Relaxed surfaces of Pd7Bi8 (P-3m1)

Miller indices refer to the conventional cell with roughly a = 8.5 Å, c = 5.7 Å. A slab's termination, or an adsorbate's site, needn't be the most stable one. Unless it was free, the lattice is the bulk crystal's, which may come from another functional.

A (10-10) slab (16 Bi and 14 Pd atoms), relaxed in r2SCAN+rVV10 with the first 11 atoms held:
30
Lattice="5.7019 0 0 0 8.3994 0 0 0 27.8238" pbc="T T F"
Pd 0 2.1 12.051
Pd 2.851 2.1 12.051
Pd 0 6.3 12.051
Pd 2.851 6.3 12.051
Bi 1.456 0 13.32
Bi 1.365 4.2 13.264
Bi 4.246 2.051 14.504
Bi 4.246 6.348 14.504
Pd 0 0 15.688
Pd 0 4.2 15.688
Pd 2.851 4.2 15.688
Bi 4.348 2.027 7.382
Bi 4.348 6.372 7.382
Pd 2.88 0 8.518
Pd 5.543 4.2 8.499
Pd 0.095 0 8.562
Bi 1.561 2.249 9.488
Bi 1.561 6.15 9.488
Bi 4.357 0 10.878
Bi 4.255 4.2 10.851
Bi 1.484 2.051 16.837
Bi 1.484 6.348 16.837
Bi 4.416 0 18.174
Bi 4.322 4.2 18.166
Pd 2.898 2.039 19.23
Pd 2.898 6.361 19.23
Pd 0.084 2.162 19.288
Pd 0.084 6.238 19.288
Bi 1.39 0 20.433
Bi 1.598 4.2 20.432

A (10-10) slab (32 Bi and 28 Pd atoms), relaxed in r2SCAN+rVV10:
60
Lattice="5.7019 0 0 0 16.7987 0 0 0 29.0081" pbc="T T F"
Pd 2.876 4.619 7.674
Pd 5.691 4.628 7.654
Bi 1.434 2.4 8.197
Bi 1.445 6.789 8.486
Bi 1.462 14.043 8.466
Bi 1.477 10.315 8.595
Pd 1.428 16.676 9.232
Bi 4.334 12.55 9.42
Bi 4.263 16.707 9.403
Bi 4.272 8.442 9.533
Bi 4.309 4.189 9.864
Pd 0.035 1.998 10.726
Pd 2.835 2.016 10.738
Pd 2.874 14.602 10.813
Pd 5.695 14.643 10.787
Pd 0.007 6.343 10.894
Pd 2.844 6.352 10.914
Pd 2.88 10.515 10.942
Pd 5.669 10.501 10.886
Bi 1.457 4.15 12.132
Bi 1.377 8.427 12.069
Bi 1.404 12.592 12.092
Bi 1.378 16.737 12.082
Bi 4.286 2.06 13.198
Bi 4.249 14.645 13.246
Bi 4.277 6.201 13.345
Bi 4.256 10.559 13.375
Pd 0 4.095 14.504
Pd 0 8.396 14.504
Pd 2.851 8.369 14.504
Pd 0 12.644 14.504
Pd 0 16.729 14.504
Pd 2.851 16.769 14.504
Bi 1.446 10.559 15.633
Bi 1.424 6.201 15.663
Bi 1.416 2.06 15.811
Bi 1.453 14.645 15.762
Bi 4.244 4.15 16.876
Bi 4.325 8.427 16.939
Bi 4.298 12.592 16.917
Bi 4.324 16.737 16.926
Pd 5.695 6.343 18.114
Pd 2.858 6.352 18.094
Pd 0.033 10.501 18.122
Pd 2.822 10.515 18.066
Pd 0.007 14.643 18.221
Pd 2.827 14.602 18.195
Pd 2.867 2.016 18.27
Pd 5.666 1.998 18.283
Bi 1.393 4.189 19.144
Bi 1.43 8.442 19.475
Bi 1.368 12.55 19.588
Bi 1.439 16.707 19.605
Pd 4.274 16.676 19.776
Bi 4.225 10.315 20.413
Bi 4.257 6.789 20.522
Bi 4.24 14.043 20.542
Bi 4.268 2.4 20.811
Pd 2.826 4.619 21.334
Pd 0.011 4.628 21.354

A (11-21) slab (32 Bi and 28 Pd atoms), relaxed in r2SCAN+rVV10 with the first 29 atoms held:
60
Lattice="10.1519 0 0 -0.2721 10.1483 0 0 0 28.8883" pbc="T T F"
Pd 3.066 3.15 11.514
Pd 8.142 3.15 11.514
Pd 2.93 8.224 11.514
Bi 7.365 0.533 12.341
Bi 5.526 7.374 12.338
Bi 0.546 2.258 12.416
Bi 2.164 5.699 12.395
Pd 4.668 4.795 13.205
Pd 9.744 4.795 13.205
Pd 4.532 9.869 13.205
Pd 9.608 9.869 13.205
Bi 7.172 3.89 14.014
Bi 8.79 7.331 13.993
Bi 3.81 2.216 14.071
Bi 1.971 9.056 14.068
Pd 6.405 1.365 14.895
Pd 1.193 6.439 14.895
Pd 6.269 6.439 14.895
Bi 9 0.515 15.72
Bi 0.415 3.822 15.723
Bi 3.748 5.548 15.798
Bi 5.367 8.988 15.777
Pd 2.93 3.01 16.586
Pd 8.006 3.01 16.586
Pd 2.794 8.084 16.586
Pd 7.87 8.084 16.586
Bi 2.113 0.472 17.374
Bi 5.445 2.198 17.449
Bi 0.222 7.18 17.395
Bi 1.465 9.609 7.879
Pd 4.206 9.846 8.303
Bi 6.773 8.918 8.669
Pd 9.311 0.134 8.873
Bi 9.144 2.809 8.968
Bi 3.772 7.22 8.995
Bi 2.08 4.007 9.068
Pd 6.72 1.28 9.765
Pd 1.466 1.412 9.848
Pd 1.258 6.503 9.893
Pd 6.333 6.525 9.93
Bi 5.576 3.895 10.487
Bi 8.882 5.694 10.629
Bi 4.075 0.696 10.697
Bi 0.257 8.927 10.759
Bi 7.067 5.489 17.407
Pd 9.671 4.606 18.21
Pd 4.402 9.714 18.269
Pd 9.506 9.743 18.295
Bi 2.098 3.83 19.129
Bi 3.694 6.904 19.082
Bi 7.014 8.881 19.205
Bi 8.796 2.22 19.31
Pd 2.024 8.928 19.547
Pd 6.283 1.269 19.816
Pd 6.274 6.351 19.805
Pd 1.22 1.353 19.859
Pd 0.97 6.387 19.924
Bi 3.759 0.718 20.727
Bi 8.671 5.473 20.695
Bi 9.908 8.733 20.942

A (21-30) slab (32 Bi and 28 Pd atoms), relaxed in r2SCAN+rVV10 with the first 23 atoms held:
60
Lattice="5.7019 0 0 0 22.2226 0 0 0 25.5208" pbc="T T F"
Pd 0 0.794 10.906
Pd 2.851 0.794 10.906
Pd 0 11.905 10.906
Pd 2.851 11.905 10.906
Bi 1.456 9.487 11.322
Bi 1.365 20.635 11.365
Bi 4.246 7.161 11.77
Bi 4.246 18.199 11.833
Pd 0 4.762 12.281
Pd 2.851 4.762 12.281
Pd 0 15.873 12.281
Bi 1.456 13.547 12.729
Bi 1.456 2.363 12.792
Bi 4.246 0.037 13.24
Bi 4.337 11.111 13.197
Pd 0 8.73 13.656
Pd 2.851 8.73 13.656
Pd 0 19.842 13.656
Pd 2.851 19.842 13.656
Bi 1.365 6.349 14.114
Bi 1.456 17.424 14.072
Bi 4.246 15.098 14.519
Bi 4.246 3.913 14.583
Bi 1.44 20.432 7.509
Bi 4.257 17.313 7.815
Bi 4.362 6.146 7.944
Pd 0.079 3.89 8.441
Pd 2.86 3.916 8.417
Pd 5.693 15.049 8.439
Pd 2.797 15.055 8.479
Bi 1.467 1.404 8.551
Bi 1.332 12.608 8.569
Bi 4.274 21.537 8.857
Bi 4.35 10.459 8.989
Pd 2.862 19.111 9.509
Pd 5.657 19.122 9.477
Pd 5.533 8.033 9.569
Bi 1.489 5.773 9.933
Bi 1.386 16.786 10.024
Bi 4.305 3.128 10.551
Bi 4.254 14.275 10.59
Pd 5.671 1.603 15.029
Pd 0.018 12.737 15.033
Pd 2.824 12.742 15.036
Bi 1.543 21.621 15.402
Bi 1.436 10.302 15.629
Pd 4.27 10.36 15.884
Bi 4.28 7.695 16.007
Bi 4.332 18.97 15.967
Pd 0.024 5.394 16.312
Pd 2.814 5.433 16.258
Pd 0.035 16.641 16.353
Pd 2.83 16.687 16.355
Bi 1.522 3.073 16.788
Bi 1.402 14.263 16.991
Bi 4.159 0.886 17.247
Bi 4.267 12.58 17.44
Pd 2.879 20.664 17.525
Pd 0.01 20.761 17.472
Bi 1.393 18.423 18.062
